Relaxed crystal structures

As2Te3 (P21/c), relaxed in r2SCAN+D4:
{"group": "P2_1/n", "cell": {"a": 13.073, "b": 10.703, "c": 4.486, "beta": 90.56}, "sites": [["As", "4e", 0.2651, 0.2029, 0.9365], ["As", "4e", 0.4904, 0.3307, 0.4152], ["Te", "4e", 0.4052, 0.1198, 0.5639], ["Te", "4e", 0.347, 0.4199, 1.0529], ["Te", "4e", 0.1214, 0.2994, 0.5783]]}

As2Te3 (Ia-3), relaxed in r2SCAN+D4:
{"group": "Ia-3", "cell": {"a": 10.757}, "sites": [["As", "16c", 0.1171, 0.1171, 0.1171], ["Te", "24d", 0.2905, 0, 0.25]]}

As2Te3 (I-4), relaxed in r2SCAN+D4:
{"group": "I-4", "cell": {"a": 8.192, "c": 10.272}, "sites": [["As", "8g", 0.0782, 0.2538, 0.1496], ["Te", "8g", 0.3249, 0.1596, 0.0103], ["Te", "4e", 0, 0, 0.2907]]}

As2Te3 (R3c), relaxed in r2SCAN+D4:
{"group": "R3c", "cell": {"a": 6.931, "c": 24.874}, "sites": [["As", "6a", 0, 0, 0.3106], ["As", "6a", 0, 0, 0.1458], ["Te", "18b", 0.3116, -0.0235, 0.256]]}

As2Te3 (R3c), relaxed in r2SCAN+rVV10:
{"group": "R3c", "cell": {"a": 6.915, "c": 24.492}, "sites": [["As", "6a", 0, 0, 0.3112], ["As", "6a", 0, 0, 0.1465], ["Te", "18b", 0.3141, -0.0207, 0.2557]]}

As2Te3 (Cmc21), relaxed in r2SCAN+D4:
{"group": "Cmc2_1", "cell": {"a": 11.98, "b": 6.838, "c": 8.671}, "sites": [["As", "8b", 0.3392, 0.1871, 0.268], ["Te", "4a", 0, 0.5685, 0.0832], ["Te", "8b", 0.1724, 1.0227, 0.1225]]}

As2Te3 (P63cm), relaxed in r2SCAN+rVV10:
{"group": "P6_3cm", "cell": {"a": 6.867, "c": 7.815}, "sites": [["As", "4b", "1/3", "2/3", 0.268], ["Te", "6c", 0.3329, 0, 0.0952]]}

As2Te3 (P31), relaxed in r2SCAN+rVV10:
{"group": "P3_1", "cell": {"a": 6.966, "c": 10.932}, "sites": [["As", "3a", 0.1126, 0.5589, 0.2238], ["As", "3a", 0.4505, 0.2254, 0.227], ["Te", "3a", 0.1087, 0.894, 0.1056], ["Te", "3a", 0.7802, 0.2183, 0.1074], ["Te", "3a", 0.4556, 0.5658, 0.112]]}

As2Te3 (P63), relaxed in r2SCAN+D4:
{"group": "P6_3", "cell": {"a": 6.933, "c": 8.325}, "sites": [["As", "2a", 0, 0, 0.267], ["As", "2b", "1/3", "2/3", 0.2634], ["Te", "6c", 0.3118, 0.978, 0.0999]]}

As2Te3 (R-3c), relaxed in r2SCAN+D4:
{"group": "R-3c", "cell": {"a": 7.162, "c": 20.137}, "sites": [["As", "12c", 0, 0, 0.3378], ["Te", "18e", 0.3114, 0, 0.25]]}
